Relaxed point defects in TeSr2Be2O3 (R32)

Each is one defect in a periodic cell, named by the atoms that it adds and removes. Nearby atoms may have rearranged, and its site needn't be the most stable one. Unless it was free, the lattice is the bulk crystal's, which may come from another functional.

One O vacancy (Be12O17Sr12Te6, charge +2), loosely relaxed in r2SCAN:
47
Lattice="-9.744 0 0 -4.872 -5.6257 -7.3349 -2.436 -7.0322 7.3349" pbc="T T T"
Sr -7.315 -6.699 -5.535
Sr -12.23 -7.014 -5.44
O -8.196 -8.586 -3.872
Be -9.73 -8.439 -3.76
O -5.506 -7.057 -3.827
O -5.822 -4.391 -3.759
O -13.046 -8.596 -3.653
Be -14.568 -8.438 -3.732
O -10.388 -7.054 -3.725
Be -9.785 -5.644 -3.728
Be -4.909 -5.634 -3.739
O -13.129 -5.459 -3.663
O -8.261 -5.432 -3.644
O -10.696 -4.405 -3.624
Be -12.218 -4.222 -3.625
Be -7.344 -4.191 -3.582
O -3.067 -2.806 -3.582
O -7.961 -2.777 -3.512
Sr -7.326 -7.107 -2.001
Sr -12.156 -7.032 -1.928
Sr -4.916 -2.844 -1.911
Sr -9.792 -3.1 -1.774
Te -12.296 -12.63 0.021
Te -9.75 -8.476 0.001
Te -4.864 -8.401 -0.007
Te -7.323 -4.272 -0.012
Te -2.459 -4.241 0.373
Sr -5.09 -5.702 1.83
Sr -7.284 -9.833 1.897
Sr -9.631 -5.784 1.921
Sr -12.204 -9.794 1.997
Be -2.207 -3.791 2.992
O -10.596 -4.089 3.515
O -8.181 -8.289 3.649
Be -7.267 -4.209 3.591
O -5.724 -4.085 3.608
Be -9.706 -8.438 3.73
O -5.732 -7.177 3.73
Be -7.274 -7.051 3.744
O -7.862 -5.628 3.68
Be -4.86 -8.441 3.757
O -13.072 -8.276 3.843
O -10.596 -7.149 3.806
Be -11.955 -7.444 4.314
Sr -9.64 -5.453 5.417
Sr -5.144 -5.557 5.517
Te -12.211 -6.981 6.946

One O vacancy (Be12O17Sr12Te6, charge +1, atomic moments summing to 0.4 μB), relaxed in r2SCAN:
47
Lattice="-9.744 0 0 -4.872 -5.6257 -7.3349 -2.436 -7.0322 7.3349" pbc="T T T"
Te -9.767 -5.627 -7.326
Sr -7.314 -6.957 -5.453
Sr -12.193 -7.015 -5.433
O -13.066 -8.592 -3.665
O -8.219 -8.648 -3.692
Be -9.756 -8.452 -3.653
O -10.37 -7.046 -3.687
O -5.507 -7.041 -3.703
Be -9.75 -5.634 -3.72
Be -4.887 -5.625 -3.717
O -13.099 -5.455 -3.67
O -8.219 -5.464 -3.667
O -10.661 -4.389 -3.656
O -5.795 -4.38 -3.683
Be -14.592 -8.431 -3.643
Be -12.189 -4.212 -3.626
Be -7.326 -4.206 -3.615
O -7.957 -2.793 -3.636
Sr -12.163 -7.016 -1.908
Sr -7.326 -7.039 -1.914
Sr -9.776 -2.88 -1.879
Sr -4.866 -2.829 -1.908
Te -9.743 -8.44 0.005
Te -4.875 -8.422 -0.003
Te -7.322 -4.215 -0.02
Te -2.464 -4.252 0.117
Sr -4.997 -5.65 1.832
Sr -12.188 -9.854 1.918
Sr -7.306 -9.859 1.908
Sr -9.689 -5.671 1.888
Be -2.34 -4.103 3.511
Be -9.717 -8.445 3.646
Be -4.878 -8.415 3.641
Be -7.296 -4.215 3.615
O -10.606 -4.089 3.641
O -5.756 -4.09 3.647
O -5.484 -9.825 3.69
O -8.19 -8.287 3.664
O -13.086 -8.223 3.68
O -10.604 -7.159 3.687
O -5.76 -7.16 3.677
Be -7.3 -7.032 3.719
O -7.92 -5.623 3.666
Be -12.081 -7.141 3.804
Sr -9.691 -5.603 5.449
Sr -4.997 -5.613 5.496
Te -2.457 -6.999 7.222

One Te vacancy (Be12O18Sr12Te5, charge +2), loosely relaxed in r2SCAN:
47
Lattice="-9.744 0 0 -4.872 -5.6257 -7.3349 -2.436 -7.0322 7.3349" pbc="T T T"
Sr -12.018 -7.11 -5.367
Sr -7.458 -7.126 -5.329
O -5.519 -7.029 -3.816
Be -4.88 -5.628 -3.822
O -13.091 -5.487 -3.822
O -5.767 -4.369 -3.837
O -13.09 -8.59 -3.662
Be -14.626 -8.433 -3.7
Be -9.731 -5.628 -3.717
O -10.666 -4.41 -3.748
Be -12.199 -4.232 -3.707
Be -7.295 -4.209 -3.698
O -3.066 -2.822 -3.656
O -8.209 -8.628 -3.571
Be -9.731 -8.449 -3.574
O -10.335 -7.039 -3.64
O -8.208 -5.452 -3.631
Sr -9.731 -2.999 -1.999
Sr -12.198 -7.013 -1.908
Sr -7.295 -7.01 -1.883
Sr -4.885 -2.838 -1.906
Te -14.631 -8.47 -0.009
Te -9.729 -8.493 -0.02
Te -7.334 -4.178 0.001
Te -2.421 -4.189 -0.012
Sr -12.176 -9.822 1.898
Sr -9.763 -5.662 1.896
Sr -4.856 -5.63 1.871
Sr -7.303 -9.646 1.973
Be -7.31 -4.198 3.548
O -10.367 -9.837 3.639
O -5.773 -7.209 3.605
O -7.9 -5.614 3.618
O -10.642 -4.07 3.628
O -5.781 -4.037 3.579
Be -4.859 -8.453 3.673
Be -9.756 -8.427 3.692
O -8.223 -8.251 3.718
Be -7.297 -7.027 3.69
Be -2.427 -4.245 3.699
O -13.074 -8.296 3.82
O -10.652 -7.179 3.821
Be -12.184 -7.04 3.815
O -3.078 -5.64 3.809
Sr -5.029 -5.559 5.335
Sr -9.593 -5.519 5.331
Te -7.293 -7.039 7.324

One Te vacancy (Be12O18Sr12Te5, charge +1, atomic moments summing to 0.1 μB), loosely relaxed in r2SCAN:
47
Lattice="-9.744 0 0 -4.872 -5.6257 -7.3349 -2.436 -7.0322 7.3349" pbc="T T T"
Sr -12.128 -7.061 -5.405
Sr -7.366 -7.066 -5.39
Be -4.872 -5.625 -3.763
O -13.081 -8.594 -3.673
O -8.208 -8.601 -3.65
Be -14.615 -8.437 -3.663
O -10.367 -7.039 -3.681
O -5.502 -7.03 -3.746
Be -9.742 -5.631 -3.721
O -13.084 -5.472 -3.741
O -8.212 -5.47 -3.662
O -10.651 -4.387 -3.687
O -5.775 -4.378 -3.749
Be -12.185 -4.22 -3.659
Be -7.308 -4.22 -3.661
Be -9.739 -8.444 -3.62
Sr -12.176 -7.032 -1.915
Sr -7.303 -7.033 -1.905
Sr -9.739 -2.873 -1.948
Sr -4.874 -2.816 -1.923
Te -14.617 -8.455 -0.014
Te -9.739 -8.456 -0.01
Te -12.168 -4.208 -0.01
Te -7.319 -4.203 -0.007
Sr -12.183 -9.841 1.903
Sr -7.299 -9.783 1.938
Sr -9.743 -5.644 1.892
Sr -4.867 -5.622 1.911
Be -9.747 -8.44 3.645
Be -4.869 -8.441 3.644
O -5.777 -7.195 3.645
Be -7.307 -4.216 3.601
Be -2.429 -4.223 3.647
O -10.641 -4.064 3.647
O -5.775 -4.06 3.642
O -10.375 -9.846 3.658
O -5.504 -9.845 3.665
O -13.079 -8.286 3.736
O -8.213 -8.275 3.665
O -10.648 -7.189 3.728
Be -12.179 -7.036 3.748
Be -7.307 -7.029 3.7
O -7.936 -5.621 3.66
O -3.059 -5.63 3.732
Sr -9.691 -5.589 5.391
Sr -4.923 -5.603 5.364
Te -7.307 -7.036 7.327

One Te vacancy (Be12O18Sr12Te5, charge -1, atomic moments summing to 0.2 μB), loosely relaxed in r2SCAN:
47
Lattice="-9.744 0 0 -4.872 -5.6257 -7.3349 -2.436 -7.0322 7.3349" pbc="T T T"
Sr -12.256 -7.047 -5.465
Sr -7.232 -7.04 -5.434
O -5.775 -4.375 -3.753
O -13.074 -8.602 -3.67
O -8.228 -8.6 -3.716
Be -9.761 -8.44 -3.66
O -10.396 -7.04 -3.703
Be -9.742 -5.64 -3.711
Be -4.871 -5.62 -3.719
O -13.083 -5.455 -3.724
O -8.204 -5.498 -3.671
Be -14.605 -8.433 -3.648
O -5.488 -7.024 -3.594
O -10.63 -4.374 -3.627
Be -12.165 -4.214 -3.646
Be -7.312 -4.24 -3.64
O -7.933 -2.822 -3.63
Sr -4.888 -2.8 -1.967
Sr -7.306 -7.126 -1.894
Sr -12.197 -7.021 -1.946
Sr -9.721 -2.785 -1.843
Te -14.554 -8.424 0.031
Te -9.821 -8.384 0.029
Te -7.25 -4.293 -0.048
Te -2.487 -4.222 -0.045
Sr -7.305 -9.886 1.809
Sr -12.179 -9.852 1.944
Sr -9.773 -5.574 1.9
Sr -4.882 -5.617 1.894
O -5.493 -9.841 3.617
Be -9.73 -8.446 3.625
Be -4.873 -8.427 3.645
O -8.196 -8.289 3.609
O -3.048 -5.639 3.59
Be -7.31 -4.235 3.642
Be -2.444 -4.22 3.627
O -13.08 -8.281 3.741
O -10.635 -7.195 3.688
O -5.767 -7.173 3.697
Be -12.166 -7.04 3.696
Be -7.307 -7.027 3.703
O -7.962 -5.629 3.668
O -5.777 -4.077 3.685
O -10.659 -4.037 3.653
Sr -4.775 -5.599 5.439
Sr -9.813 -5.603 5.45
Te -7.296 -7.023 7.323

One Sr vacancy (Be12O18Sr11Te6, charge -2), loosely relaxed in r2SCAN:
47
Lattice="-9.744 0 0 -4.872 -5.6257 -7.3349 -2.436 -7.0322 7.3349" pbc="T T T"
Te -9.812 -5.588 -7.28
Sr -12.151 -7.069 -5.486
Sr -7.364 -7.181 -5.407
O -13.127 -8.602 -3.809
Be -9.701 -5.613 -3.791
Be -14.641 -8.408 -3.709
O -10.337 -7.012 -3.736
O -5.52 -7 -3.665
Be -4.851 -5.61 -3.748
O -13.052 -5.5 -3.708
O -8.164 -5.48 -3.713
O -10.607 -4.37 -3.738
Be -12.143 -4.251 -3.689
O -5.731 -4.34 -3.702
Be -7.274 -4.215 -3.702
O -8.241 -8.618 -3.565
Be -9.771 -8.438 -3.495
O -10.791 -9.52 -3.175
Sr -12.143 -7.142 -1.975
Sr -9.7 -2.828 -1.977
Sr -4.771 -2.701 -1.981
Sr -7.275 -6.965 -1.884
Te -14.641 -8.543 -0.157
Te -12.106 -4.228 -0.14
Te -7.256 -4.128 -0.119
Te -9.687 -8.363 0.048
Te -9.778 -0.106 0.104
Sr -7.279 -9.842 1.835
Sr -9.643 -5.54 1.844
Sr -12.259 -9.754 1.879
Be -9.754 -8.451 3.449
O -10.376 -9.861 3.521
O -5.454 -9.878 3.519
O -10.666 -7.213 3.488
O -10.676 -4.009 3.494
O -8.233 -8.283 3.565
Be -4.882 -8.438 3.696
O -13.098 -8.244 3.679
Be -12.181 -7.009 3.742
O -7.959 -5.631 3.725
Be -7.337 -4.219 3.739
Be -2.447 -4.224 3.74
Be -7.327 -7.042 3.788
O -5.874 -7.373 4.112
O -2.847 -5.613 4.188
Sr -9.95 -5.673 5.312
Sr -4.885 -5.641 5.449

One Sr vacancy (Be12O18Sr11Te6, charge -1, atomic moments summing to 0.5 μB), relaxed in r2SCAN:
47
Lattice="-9.744 0 0 -4.872 -5.6257 -7.3349 -2.436 -7.0322 7.3349" pbc="T T T"
Te -9.833 -5.584 -7.276
Sr -12.158 -7.053 -5.459
Sr -7.372 -7.14 -5.385
O -13.13 -8.604 -3.81
Be -9.702 -5.604 -3.773
Be -14.644 -8.408 -3.716
O -10.329 -7.006 -3.74
O -5.521 -6.999 -3.665
Be -4.848 -5.61 -3.726
O -13.049 -5.501 -3.687
O -8.166 -5.466 -3.685
O -10.606 -4.361 -3.72
Be -12.144 -4.251 -3.696
O -5.728 -4.338 -3.69
Be -7.266 -4.211 -3.694
O -8.24 -8.618 -3.594
Be -9.767 -8.435 -3.512
O -10.792 -9.508 -3.181
Sr -4.75 -2.649 -2.055
Sr -12.123 -7.182 -1.995
Sr -9.675 -2.788 -2.037
Sr -7.292 -7.012 -1.907
Te -14.643 -8.5 -0.128
Te -12.082 -4.228 -0.112
Te -7.268 -4.158 -0.087
Te -9.7 -8.369 0.046
Te -9.776 -0.139 0.083
Sr -7.293 -9.867 1.829
Sr -12.255 -9.769 1.856
Sr -9.641 -5.602 1.9
Be -9.751 -8.449 3.444
O -10.37 -9.858 3.527
O -5.449 -9.881 3.498
O -8.232 -8.27 3.522
O -10.669 -7.22 3.524
O -10.674 -4.014 3.507
Be -4.885 -8.439 3.679
O -13.102 -8.242 3.652
Be -12.189 -7.005 3.739
O -7.949 -5.63 3.741
Be -7.338 -4.215 3.744
Be -2.449 -4.226 3.732
Be -7.321 -7.04 3.784
O -5.883 -7.4 4.147
O -2.859 -5.612 4.176
Sr -9.955 -5.657 5.322
Sr -4.891 -5.634 5.435

One Be vacancy (Be11O18Sr12Te6, charge -2), loosely relaxed in r2SCAN:
47
Lattice="-9.744 0 0 -4.872 -5.6257 -7.3349 -2.436 -7.0322 7.3349" pbc="T T T"
Sr -12.33 -6.965 -5.381
Sr -7.105 -6.871 -5.303
O -12.919 -5.399 -3.788
O -13.096 -8.678 -3.673
O -8.204 -8.587 -3.661
O -10.413 -7.021 -3.662
Be -9.764 -5.623 -3.699
O -10.56 -4.301 -3.674
Be -12.097 -4.185 -3.665
O -5.919 -4.241 -3.654
Be -14.649 -8.561 -3.622
Be -9.741 -8.407 -3.633
O -5.547 -7.238 -3.609
O -8.244 -5.448 -3.63
Be -7.386 -4.148 -3.595
O -3.011 -2.776 -3.61
Sr -12.425 -6.897 -2.053
Sr -7.175 -6.955 -1.958
Sr -4.874 -2.994 -1.973
Sr -9.801 -2.811 -1.926
Te -9.727 -8.453 -0.019
Te -7.333 -4.205 0.046
Te -4.856 -0.033 0.011
Te -4.886 -8.479 0.057
Te -2.419 -4.207 0.071
Sr -12.164 -9.824 1.908
Sr -9.718 -5.676 1.901
Sr -4.87 -5.621 1.913
Sr -7.265 -10.108 2.025
Be -9.751 -8.436 3.636
Be -4.851 -8.412 3.625
O -13.067 -8.251 3.636
O -7.898 -5.661 3.644
Be -7.281 -4.245 3.599
Be -2.441 -4.224 3.621
O -5.753 -4.064 3.639
O -10.492 -9.776 3.711
O -8.214 -8.3 3.679
O -10.636 -7.162 3.652
O -5.757 -7.173 3.662
Be -7.292 -7.077 3.699
Be -12.172 -7.005 3.707
O -3.107 -5.622 3.654
O -10.643 -4.222 3.674
Sr -9.672 -5.656 5.405
Sr -4.899 -5.595 5.406
Te -12.176 -7.021 7.174

One Be vacancy (Be11O18Sr12Te6, charge -1, atomic moments summing to 0.8 μB), loosely relaxed in r2SCAN:
47
Lattice="-9.744 0 0 -4.872 -5.6257 -7.3349 -2.436 -7.0322 7.3349" pbc="T T T"
Te -9.743 -5.643 -7.307
Sr -12.339 -7.035 -5.394
Sr -7.166 -6.948 -5.378
O -8.2 -8.584 -3.671
O -5.509 -7.198 -3.712
O -10.415 -7.025 -3.672
Be -9.757 -5.633 -3.714
O -8.228 -5.456 -3.662
O -12.917 -5.443 -3.689
O -10.618 -4.343 -3.67
O -13.085 -8.663 -3.645
Be -14.633 -8.543 -3.64
Be -9.738 -8.413 -3.636
Be -7.353 -4.181 -3.605
O -5.855 -4.19 -3.631
Be -12.142 -4.146 -3.618
Sr -7.146 -6.976 -1.987
Sr -12.304 -7.016 -1.944
Sr -4.882 -2.891 -1.927
Sr -9.766 -2.803 -1.917
Te -14.621 -8.469 0.04
Te -9.729 -8.434 -0.033
Te -12.163 -4.22 0.033
Te -7.334 -4.211 0.033
Sr -12.161 -9.83 1.907
Sr -9.729 -5.672 1.901
Sr -4.882 -5.62 1.916
Sr -7.316 -9.974 1.978
Be -9.756 -8.433 3.634
Be -4.862 -8.413 3.623
Be -7.284 -4.246 3.613
Be -2.443 -4.228 3.622
O -10.451 -9.806 3.689
O -5.492 -9.807 3.706
O -13.077 -8.271 3.65
O -8.223 -8.279 3.674
O -10.65 -7.175 3.654
O -5.767 -7.175 3.659
Be -7.3 -7.055 3.698
Be -12.185 -7.018 3.712
O -7.916 -5.648 3.651
O -3.102 -5.626 3.651
O -10.645 -4.189 3.681
O -5.757 -4.059 3.651
Sr -9.697 -5.66 5.415
Sr -4.894 -5.614 5.401
Te -12.168 -7.009 7.224

One interstitial O atom (Be12O19Sr12Te6, charge -2), loosely relaxed in r2SCAN:
49
Lattice="-9.744 0 0 -4.872 -5.6257 -7.3349 -2.436 -7.0322 7.3349" pbc="T T T"
Sr -12.186 -7.025 -5.465
Sr -7.356 -6.65 -5.483
Be -7.321 -4.222 -3.908
O -5.472 -7.061 -3.77
O -10.69 -4.391 -3.759
O -13.074 -8.622 -3.69
O -8.194 -8.556 -3.702
Be -14.611 -8.462 -3.713
O -10.425 -7.053 -3.725
Be -4.857 -5.656 -3.669
Be -9.797 -5.645 -3.659
O -13.074 -5.491 -3.715
Be -12.213 -4.204 -3.705
Be -9.725 -8.431 -3.631
O -8.315 -5.445 -3.431
O -5.774 -4.484 -3.427
O -7.876 -2.752 -3.433
Sr -7.213 -6.93 -1.953
Sr -9.713 -2.949 -1.961
Sr -4.949 -2.815 -1.955
Sr -12.213 -7.035 -1.945
Te -9.721 -8.259 -0.18
Te -14.601 -8.48 0.019
Te -2.461 -4.203 0.01
Te -7.264 -4.246 0.135
O -9.743 -11.248 1.803
Sr -7.625 -10.059 1.853
Sr -11.843 -9.994 1.865
Sr -9.723 -5.651 1.871
Sr -4.841 -5.662 1.953
O -5.556 -9.854 3.643
Be -4.862 -8.479 3.579
O -13.064 -8.312 3.617
O -8.197 -8.268 3.568
O -10.636 -7.154 3.607
O -7.915 -5.635 3.64
Be -7.277 -4.234 3.595
Be -2.439 -4.188 3.582
O -10.64 -4.079 3.607
Be -9.731 -8.405 3.685
O -5.74 -7.192 3.69
Be -12.179 -7.052 3.698
Be -7.278 -7.045 3.672
O -3.059 -5.617 3.691
O -5.744 -4.08 3.703
Sr -9.751 -5.588 5.376
Sr -4.867 -5.647 5.483
Te -12.06 -7.151 7.162
Te -7.462 -7.09 7.184

One interstitial O atom (Be12O19Sr12Te6, charge -1, atomic moments summing to 0.7 μB), loosely relaxed in r2SCAN:
49
Lattice="-9.744 0 0 -4.872 -5.6257 -7.3349 -2.436 -7.0322 7.3349" pbc="T T T"
Sr -7.394 -6.9 -5.487
Sr -12.203 -7.058 -5.408
Be -7.246 -4.281 -4.072
O -5.49 -7.044 -3.758
O -10.673 -4.379 -3.768
O -8.211 -8.574 -3.664
Be -14.625 -8.446 -3.667
O -10.413 -7.047 -3.689
Be -9.78 -5.64 -3.725
Be -4.858 -5.639 -3.693
O -13.069 -5.486 -3.687
Be -12.202 -4.206 -3.698
O -13.091 -8.617 -3.637
Be -9.742 -8.435 -3.576
O -8.276 -5.453 -3.615
O -5.751 -4.432 -3.502
Sr -7.25 -6.9 -1.964
Sr -9.631 -2.937 -2.04
Sr -12.212 -7.015 -1.907
Sr -4.899 -2.837 -1.943
Te -9.733 -8.252 -0.115
Te -4.892 -8.431 0.025
Te -2.427 -4.192 -0.004
Te -9.703 -0.064 -0.032
Te -7.277 -4.204 0.097
O -9.517 -11.464 1.55
Sr -12.033 -9.925 1.797
Sr -7.509 -9.927 1.878
Sr -9.729 -5.622 1.902
Sr -4.855 -5.629 1.993
O -10.324 -9.832 3.561
O -5.54 -9.848 3.62
Be -4.865 -8.463 3.604
Be -9.732 -8.426 3.594
O -13.063 -8.313 3.614
O -8.199 -8.265 3.618
Be -2.449 -4.202 3.644
O -10.654 -4.067 3.64
O -10.645 -7.178 3.68
O -5.746 -7.187 3.746
Be -12.186 -7.048 3.721
Be -7.284 -7.036 3.726
O -7.926 -5.63 3.675
Be -7.294 -4.227 3.661
O -3.067 -5.625 3.752
O -5.764 -4.075 3.759
Sr -9.766 -5.578 5.393
Sr -4.887 -5.631 5.563
Te -7.497 -7.081 7.251

One interstitial Te atom (Be12O18Sr12Te7, charge -2), loosely relaxed in r2SCAN:
49
Lattice="-9.744 0 0 -4.872 -5.6257 -7.3349 -2.436 -7.0322 7.3349" pbc="T T T"
Sr -7.402 -7.111 -5.572
Sr -12.333 -7.026 -5.562
O -5.509 -7.094 -3.976
O -10.45 -7.082 -3.926
Be -9.867 -5.665 -3.884
O -10.788 -4.413 -3.889
Be -4.994 -5.639 -3.754
O -13.21 -5.425 -3.84
Be -12.313 -4.183 -3.823
O -13.085 -8.587 -3.737
O -8.227 -8.599 -3.722
Be -14.616 -8.459 -3.748
Be -9.766 -8.441 -3.656
Be -7.295 -4.281 -3.558
O -8.412 -5.413 -3.522
O -7.859 -2.825 -3.306
O -5.943 -4.78 -2.902
Sr -12.205 -6.936 -2.112
Sr -7.139 -6.85 -2.036
Sr -9.66 -3.447 -1.887
Sr -5.011 -2.881 -1.881
Te -9.515 -0.649 -0.602
Te -9.724 -7.938 -0.315
Te -14.407 -8.39 -0.149
Te -2.533 -4.294 0.005
Te -7.23 -4.386 0.307
Te -8.995 -11.173 1.336
Sr -7.097 -8.925 1.825
Sr -11.931 -9.8 1.932
Sr -9.773 -5.612 1.947
Sr -4.761 -5.653 2.039
O -13.116 -8.292 3.498
O -10.664 -7.233 3.507
O -5.602 -9.806 3.641
Be -7.301 -4.207 3.646
Be -4.865 -8.451 3.68
O -5.806 -7.195 3.688
Be -2.446 -4.21 3.678
O -10.658 -4.068 3.678
Be -9.769 -8.445 3.823
O -8.243 -8.196 3.838
Be -12.181 -7.103 3.799
O -7.968 -5.586 3.805
O -3.029 -5.635 3.824
O -5.766 -4.09 3.768
Be -7.327 -6.962 3.945
Sr -9.816 -5.648 5.413
Sr -4.832 -5.587 5.565
Te -7.451 -7.052 7.249

One interstitial Sr atom (Be12O18Sr13Te6, charge +2), loosely relaxed in r2SCAN:
49
Lattice="-9.744 0 0 -4.872 -5.6257 -7.3349 -2.436 -7.0322 7.3349" pbc="T T T"
Sr -7.239 -7.462 -5.4
Sr -12.169 -7.04 -5.446
O -13.09 -8.596 -3.738
Be -9.77 -8.46 -3.678
Be -14.611 -8.423 -3.651
O -10.341 -7.041 -3.705
O -5.51 -7.018 -3.692
Be -9.696 -5.642 -3.741
Be -4.877 -5.605 -3.732
O -13.084 -5.461 -3.688
O -8.143 -5.49 -3.723
O -10.611 -4.4 -3.669
O -5.787 -4.331 -3.704
O -7.972 -2.862 -3.698
O -8.248 -8.68 -3.598
Be -12.142 -4.259 -3.584
O -2.964 -2.811 -3.62
Be -7.304 -4.228 -3.264
Sr -12.161 -7.056 -1.976
Sr -7.332 -7.107 -1.923
Sr -9.796 -2.812 -1.876
Sr -4.817 -2.825 -1.9
Te -7.32 -4.228 -0.191
Te -14.592 -8.398 -0.141
Te -12.175 -4.323 -0.074
Te -7.297 -12.581 0.016
Te -9.782 -8.506 0.031
Te -4.814 -0.006 0.007
Sr -9.72 -11.271 1.53
Sr -4.888 -5.633 1.778
Sr -7.005 -9.576 1.95
Sr -9.776 -5.649 1.88
Sr -12.505 -9.687 1.997
O -5.825 -7.223 3.543
Be -7.334 -4.222 3.542
O -5.804 -4.066 3.516
Be -9.762 -8.473 3.628
O -3.068 -5.65 3.576
O -7.956 -5.627 3.622
Be -2.441 -4.269 3.629
O -10.667 -4.035 3.591
Be -4.869 -8.402 3.726
O -8.227 -8.299 3.691
O -10.647 -7.21 3.663
Be -12.162 -7.02 3.731
Be -7.352 -7.033 3.676
O -13.107 -8.225 3.817
Sr -4.883 -5.599 5.212
Sr -9.715 -5.622 5.37

One interstitial Sr atom (Be12O18Sr13Te6, charge +1, atomic moments summing to 0.2 μB), loosely relaxed in r2SCAN:
49
Lattice="-9.744 0 0 -4.872 -5.6257 -7.3349 -2.436 -7.0322 7.3349" pbc="T T T"
Sr -12.185 -6.928 -5.463
Sr -7.244 -7.422 -5.428
O -13.083 -8.581 -3.748
Be -9.768 -8.467 -3.684
O -10.336 -7.048 -3.722
O -5.525 -7.028 -3.703
Be -9.695 -5.65 -3.733
Be -4.897 -5.617 -3.701
O -8.145 -5.49 -3.718
O -5.796 -4.339 -3.689
O -7.972 -2.862 -3.682
O -8.243 -8.684 -3.609
Be -14.606 -8.425 -3.646
O -13.112 -5.459 -3.624
O -10.618 -4.427 -3.625
Be -12.153 -4.262 -3.614
O -2.949 -2.799 -3.574
Be -7.311 -4.225 -3.266
Sr -12.143 -7.043 -1.978
Sr -7.351 -7.096 -1.932
Sr -9.822 -2.791 -1.899
Sr -4.799 -2.823 -1.912
Te -4.883 -8.288 -0.181
Te -7.338 -4.192 -0.169
Te -7.363 -12.609 -0.004
Te -9.793 -8.472 0.012
Te -12.144 -4.338 -0.042
Te -4.777 -0.033 -0.014
Sr -9.748 -11.237 1.531
Sr -4.88 -5.622 1.781
Sr -12.651 -9.801 1.9
Sr -6.913 -9.69 1.902
Sr -9.762 -5.652 1.921
O -5.798 -4.076 3.536
Be -9.748 -8.478 3.625
O -8.205 -8.32 3.645
O -5.807 -7.207 3.555
O -3.049 -5.659 3.575
Be -2.43 -4.273 3.633
Be -7.332 -4.215 3.553
O -10.657 -4.044 3.622
Be -4.856 -8.39 3.726
O -13.086 -8.239 3.727
O -10.617 -7.203 3.706
Be -12.138 -7.036 3.7
Be -7.342 -7.042 3.671
O -7.95 -5.628 3.658
Sr -4.87 -5.615 5.238
Sr -9.72 -5.617 5.456

One interstitial Be atom (Be13O18Sr12Te6, charge +2), loosely relaxed in r2SCAN:
49
Lattice="-9.744 0 0 -4.872 -5.6257 -7.3349 -2.436 -7.0322 7.3349" pbc="T T T"
Sr -12.108 -7.121 -5.486
Sr -7.303 -7.118 -5.47
Be -4.17 -4.212 -4.358
Be -9.642 -5.646 -3.751
O -8.098 -5.5 -3.756
O -8.217 -8.672 -3.718
O -13.094 -8.593 -3.718
Be -9.739 -8.472 -3.68
O -10.311 -7.036 -3.727
O -13.112 -5.453 -3.719
O -5.595 -4.414 -3.684
Be -7.205 -4.253 -3.717
O -7.858 -2.877 -3.69
Be -14.625 -8.532 -3.583
O -5.565 -7.149 -3.577
Be -4.917 -5.843 -3.557
O -10.547 -4.39 -3.614
Be -12.025 -4.275 -3.555
Sr -12.097 -7.06 -1.959
Sr -7.409 -7.1 -1.946
Sr -9.612 -2.789 -1.908
Sr -5.004 -2.714 -1.822
Te -12.177 -4.144 -0.217
Te -9.876 -8.399 -0.082
Te -14.472 -8.338 -0.099
Te -7.331 -4.284 -0.028
Te -7.212 -12.211 0.408
Sr -7.3 -9.006 1.554
Sr -4.833 -5.582 1.823
Sr -12.134 -9.876 1.889
Sr -9.828 -5.64 1.935
O -5.617 -10.039 3.338
Be -4.94 -8.532 3.474
O -5.854 -7.304 3.461
Be -9.775 -8.469 3.646
O -3.109 -5.701 3.64
Be -2.453 -4.296 3.639
Be -7.33 -4.226 3.602
O -5.796 -4.074 3.63
O -13.181 -8.386 3.715
O -8.262 -8.248 3.692
Be -12.262 -7.118 3.704
Be -7.349 -7.01 3.724
O -7.965 -5.622 3.693
O -10.664 -4.146 3.691
O -10.737 -7.284 3.756
Sr -4.903 -5.643 5.376
Sr -9.758 -5.656 5.472
Te -7.267 -7.039 7.316

One interstitial Be atom (Be13O18Sr12Te6, charge +1, atomic moments summing to 0.4 μB), loosely relaxed in r2SCAN:
49
Lattice="-9.744 0 0 -4.872 -5.6257 -7.3349 -2.436 -7.0322 7.3349" pbc="T T T"
Sr -7.301 -7.1 -5.506
Sr -12.187 -7.021 -5.509
Be -4.125 -4.084 -4.22
O -13.09 -8.582 -3.756
O -8.094 -5.496 -3.752
O -8.212 -8.652 -3.737
Be -9.74 -8.466 -3.712
O -10.32 -7.03 -3.744
Be -9.64 -5.644 -3.733
O -13.108 -5.418 -3.661
Be -7.204 -4.241 -3.675
O -7.862 -2.864 -3.672
Be -14.622 -8.518 -3.632
O -5.549 -7.126 -3.627
Be -4.911 -5.806 -3.57
O -10.54 -4.395 -3.553
O -5.601 -4.395 -3.62
O -3.146 -2.938 -3.618
Be -12.013 -4.257 -3.392
Sr -12.099 -7.11 -1.962
Sr -7.388 -7.099 -1.955
Sr -9.639 -2.742 -1.865
Sr -4.993 -2.677 -1.777
Te -12.185 -4.231 -0.152
Te -14.487 -8.381 -0.14
Te -9.885 -8.439 -0.113
Te -12.184 -12.63 0.002
Te -7.379 -12.576 0.008
Te -7.321 -4.266 -0.005
Sr -7.293 -9.177 1.538
Sr -4.853 -5.626 1.827
Sr -12.151 -9.874 1.921
Sr -9.802 -5.66 1.898
O -5.829 -7.271 3.525
Be -9.757 -8.465 3.612
Be -4.923 -8.506 3.613
O -3.099 -5.685 3.607
Be -2.45 -4.282 3.592
Be -7.323 -4.217 3.561
O -10.658 -4.132 3.643
O -5.789 -4.071 3.593
O -13.146 -8.365 3.657
O -8.239 -8.257 3.663
O -10.707 -7.263 3.654
Be -12.239 -7.098 3.687
Be -7.341 -7.011 3.693
O -7.959 -5.616 3.664
Sr -9.783 -5.676 5.419
Sr -4.91 -5.652 5.364
